Relaxed surfaces of CrCoSi (Pnma)

Miller indices refer to the conventional cell with roughly a = 5.8 Å, b = 3.6 Å, c = 6.7 Å. A slab's termination, or an adsorbate's site, needn't be the most stable one. Unless it was free, the lattice is the bulk crystal's, which may come from another functional.

A (101) slab (8 Co, 8 Cr and 8 Si atoms), relaxed in RPBE:
24
Lattice="3.691 0 0 0 8.9716 0 0 0 21.8743" pbc="T T F"
Si 0.923 6.81 7.105
Cr 2.768 8.564 7.356
Cr 0.923 4.311 7.537
Co 2.768 2.295 7.868
Si 0.923 1.118 8.105
Co 2.768 6.195 8.299
Co 0.923 7.968 9.105
Si 2.768 4.102 9.219
Co 0.923 2.834 9.668
Cr 2.768 0.852 10.012
Cr 0.923 5.533 10.219
Si 2.768 7.327 10.282
Si 0.923 1.645 11.593
Cr 2.768 3.438 11.655
Cr 0.923 8.12 11.862
Co 2.768 6.137 12.207
Si 0.923 4.869 12.655
Co 2.768 1.004 12.77
Co 0.923 2.776 13.575
Si 2.768 7.853 13.769
Co 0.923 6.677 14.007
Cr 2.768 4.661 14.338
Cr 0.923 0.407 14.518
Si 2.768 2.162 14.769

A (101) slab with C added as an adsorbate (1 C, 16 Co, 16 Cr and 16 Si atoms, net moment 0.8 μB), relaxed in RPBE with the first 24 atoms held:
49
Lattice="7.3819 0 0 0 8.9716 0 0 0 21.8743" pbc="T T F"
Si 0.923 6.81 5.855
Si 4.614 6.81 5.855
Cr 2.768 8.564 6.106
Cr 6.459 8.564 6.106
Cr 0.923 4.311 6.287
Cr 4.614 4.311 6.287
Co 2.768 2.295 6.618
Co 6.459 2.295 6.618
Si 0.923 1.118 6.855
Si 4.614 1.118 6.855
Co 2.768 6.195 7.049
Co 6.459 6.195 7.049
Co 0.923 7.968 7.855
Co 4.614 7.968 7.855
Si 2.768 4.102 7.969
Si 6.459 4.102 7.969
Co 0.923 2.834 8.418
Co 4.614 2.834 8.418
Cr 2.768 0.852 8.762
Cr 6.459 0.852 8.762
Cr 0.923 5.533 8.969
Cr 4.614 5.533 8.969
Si 2.768 7.327 9.032
Si 6.459 7.327 9.032
Si 4.614 1.632 10.343
Si 0.923 1.657 10.371
Cr 2.775 3.419 10.403
Cr 6.452 3.419 10.403
Cr 0.923 8.102 10.627
Cr 4.614 8.123 10.618
Co 2.78 6.125 10.946
Co 6.447 6.125 10.946
Si 0.923 4.863 11.313
Si 4.614 4.836 11.363
Co 2.754 1.003 11.541
Co 6.473 1.003 11.541
Co 4.614 2.75 12.325
Co 0.923 2.844 12.46
Si 2.748 7.811 12.517
Si 6.48 7.811 12.517
Co 0.923 6.554 12.824
Co 4.614 6.624 12.752
Cr 2.837 4.592 13.107
Cr 6.39 4.592 13.107
Cr 4.614 0.348 13.245
Cr 0.923 0.376 13.288
C 0.923 4.71 13.369
Si 2.815 2.089 13.578
Si 6.412 2.089 13.578

A (101) slab with O added as an adsorbate (16 Co, 16 Cr, 1 O and 16 Si atoms, net moment 1.6 μB), relaxed in RPBE with the first 24 atoms held:
49
Lattice="7.3819 0 0 0 8.9716 0 0 0 21.8743" pbc="T T F"
Si 0.923 6.81 5.855
Si 4.614 6.81 5.855
Cr 2.768 8.564 6.106
Cr 6.459 8.564 6.106
Cr 0.923 4.311 6.287
Cr 4.614 4.311 6.287
Co 2.768 2.295 6.618
Co 6.459 2.295 6.618
Si 0.923 1.118 6.855
Si 4.614 1.118 6.855
Co 2.768 6.195 7.049
Co 6.459 6.195 7.049
Co 0.923 7.968 7.855
Co 4.614 7.968 7.855
Si 2.768 4.102 7.969
Si 6.459 4.102 7.969
Co 0.923 2.834 8.418
Co 4.614 2.834 8.418
Cr 2.768 0.852 8.762
Cr 6.459 0.852 8.762
Cr 0.923 5.533 8.969
Cr 4.614 5.533 8.969
Si 2.768 7.327 9.032
Si 6.459 7.327 9.032
Si 0.923 1.637 10.327
Si 4.614 1.649 10.35
Cr 2.795 3.44 10.4
Cr 6.433 3.44 10.4
Cr 0.923 8.104 10.623
Cr 4.614 8.124 10.616
Co 2.777 6.128 10.966
Co 6.45 6.128 10.966
Si 0.923 4.872 11.272
Co 2.766 1.027 11.527
Co 6.462 1.027 11.527
Si 4.614 4.869 11.521
Co 0.923 2.795 12.275
Co 4.614 2.791 12.349
Si 2.768 7.874 12.485
Si 6.46 7.874 12.485
Co 0.923 6.658 12.816
Co 4.614 6.707 12.772
Cr 2.501 4.693 13.213
Cr 6.727 4.693 13.213
Cr 0.923 0.43 13.269
Cr 4.614 0.422 13.278
Si 2.762 2.19 13.521
Si 6.465 2.19 13.521
O 0.923 5.254 14.127

A (101) slab with O added as an adsorbate (16 Co, 16 Cr, 1 O and 16 Si atoms, net moment 1.8 μB), relaxed in RPBE with the first 24 atoms held:
49
Lattice="7.3819 0 0 0 8.9716 0 0 0 21.8743" pbc="T T F"
Si 0.923 6.81 5.855
Si 4.614 6.81 5.855
Cr 2.768 8.564 6.106
Cr 6.459 8.564 6.106
Cr 0.923 4.311 6.287
Cr 4.614 4.311 6.287
Co 2.768 2.295 6.618
Co 6.459 2.295 6.618
Si 0.923 1.118 6.855
Si 4.614 1.118 6.855
Co 2.768 6.195 7.049
Co 6.459 6.195 7.049
Co 0.923 7.968 7.855
Co 4.614 7.968 7.855
Si 2.768 4.102 7.969
Si 6.459 4.102 7.969
Co 0.923 2.834 8.418
Co 4.614 2.834 8.418
Cr 2.768 0.852 8.762
Cr 6.459 0.852 8.762
Cr 0.923 5.533 8.969
Cr 4.614 5.533 8.969
Si 2.768 7.327 9.032
Si 6.459 7.327 9.032
Si 0.919 1.635 10.339
Si 4.622 1.645 10.345
Cr 2.771 3.429 10.385
Cr 6.454 3.438 10.402
Cr 0.918 8.098 10.63
Cr 4.625 8.123 10.617
Co 2.769 6.129 10.956
Co 6.453 6.137 10.958
Si 0.914 4.878 11.357
Si 4.587 4.861 11.436
Co 2.772 1.033 11.515
Co 6.466 1.002 11.534
Co 0.928 2.801 12.306
Co 4.619 2.78 12.331
Si 2.763 7.893 12.449
Si 6.494 7.829 12.536
Co 4.608 6.69 12.738
Co 0.964 6.613 12.856
Cr 6.45 4.644 13.088
Cr 2.618 4.709 13.157
Cr 0.943 0.427 13.282
Cr 4.615 0.401 13.255
Si 2.777 2.206 13.514
Si 6.47 2.158 13.529
O 1.799 5.629 14.304

A (101) slab (16 Co, 16 Cr and 16 Si atoms), relaxed in RPBE with the first 24 atoms held:
48
Lattice="7.3819 0 0 0 8.9716 0 0 0 21.8743" pbc="T T F"
Si 0.923 6.81 5.855
Si 4.614 6.81 5.855
Cr 2.768 8.564 6.106
Cr 6.459 8.564 6.106
Cr 0.923 4.311 6.287
Cr 4.614 4.311 6.287
Co 2.768 2.295 6.618
Co 6.459 2.295 6.618
Si 0.923 1.118 6.855
Si 4.614 1.118 6.855
Co 2.768 6.195 7.049
Co 6.459 6.195 7.049
Co 0.923 7.968 7.855
Co 4.614 7.968 7.855
Si 2.768 4.102 7.969
Si 6.459 4.102 7.969
Co 0.923 2.834 8.418
Co 4.614 2.834 8.418
Cr 2.768 0.852 8.762
Cr 6.459 0.852 8.762
Cr 0.923 5.533 8.969
Cr 4.614 5.533 8.969
Si 2.768 7.327 9.032
Si 6.459 7.327 9.032
Si 0.923 1.644 10.342
Si 4.614 1.644 10.343
Cr 2.769 3.438 10.404
Cr 6.458 3.438 10.404
Cr 0.923 8.119 10.612
Cr 4.614 8.119 10.614
Co 2.768 6.137 10.957
Co 6.459 6.137 10.957
Si 0.923 4.869 11.397
Si 4.614 4.869 11.409
Co 2.768 1.003 11.52
Co 6.46 1.003 11.52
Co 0.923 2.776 12.324
Co 4.614 2.776 12.326
Si 2.767 7.851 12.524
Si 6.461 7.851 12.524
Co 0.923 6.671 12.757
Co 4.614 6.678 12.755
Cr 2.759 4.66 13.085
Cr 6.468 4.66 13.085
Cr 0.923 0.407 13.265
Cr 4.614 0.407 13.267
Si 2.768 2.162 13.519
Si 6.459 2.162 13.519
